LuSc2CuO6 (P-1)

This crystal was derived from Lu3CuO6 (P-1; itself a constructed crystal) by replacing 66.7% of the Lu by Sc in an ordered pattern.

VASP relaxed the cell in HSE06, with PBE PAW potentials (O, Sc_sv, Cu, Lu), a 520 eV cutoff, Gaussian smearing of 0.02 eV, 25% exact exchange screened at 0.2 1/Å, and energies, forces and stresses corrected to twice the k-points along each axis by r2SCAN's change. A copy was also relaxed with r2SCAN (VASP) and the machine-learned potential MACE-MPA-0+D3(BJ).

Computing times, on virtual CPUs of a shared Intel Xeon server
Method | k-points | One run
HSE06 (VASP) | 4×3×2 | 8.9 min on 16 CPUs
r2SCAN (VASP) | 8×5×4 | 3.2 min on 8 CPUs
MACE-MPA-0+D3(BJ) | n/a | under 1 s on 1 CPU
One run is the wall time to compute the 10-atom cell from scratch, at fixed geometry with those k-points, plus any analysis of its bands, orbitals and charges, which differs between methods. Semilocal runs correct the energies, forces and stresses of HSE06 (VASP) for a coarse k-mesh, and a single run's time leaves them out.

The HSE06 k-mesh is coarse, which can put its gap about 0.1 eV off.

The crystal is triclinic (P-1). Its primitive cell in POSCAR format:
LuSc2CuO6
1.0
-0.1172 -0.013 3.3933
5.2244 -0.0712 -0.0026
-0.1207 6.4166 -1.4246
O Cu Lu Sc
6 1 1 2
Direct
0.1271 0.7958 0.297
0.8729 0.2042 0.703
0.157 0.3023 0.3908
0.843 0.6977 0.6092
0.4734 0.733 0.971
0.5266 0.267 0.029
0 0 0.5
0 0 0
0.3834 0.4675 0.7321
0.6166 0.5325 0.2679

Band gap (eV): HSE06 gives 2.02, r2SCAN gives 0.68
Formation energy (eV/atom): HSE06 gives −2.860, r2SCAN gives −3.029, MACE-MPA-0+D3(BJ) gives −2.988
Volume per atom (Å³): HSE06 gives 11.36, r2SCAN gives 11.36, MACE-MPA-0+D3(BJ) gives 11.30
Bulk modulus (GPa): MACE-MPA-0+D3(BJ) gives 170

In HSE06 the gap is indirect; the valence edge is mainly O p.

At 0 K, MACE-MPA-0+D3(BJ) finds it unstable, with imaginary vibration in a supercell of 40 atoms (down to 35i cm⁻¹). Its HSE06 energy of mixing from Lu3CuO6 and Sc3CuO6 in the P-1 structure is +31 meV/atom.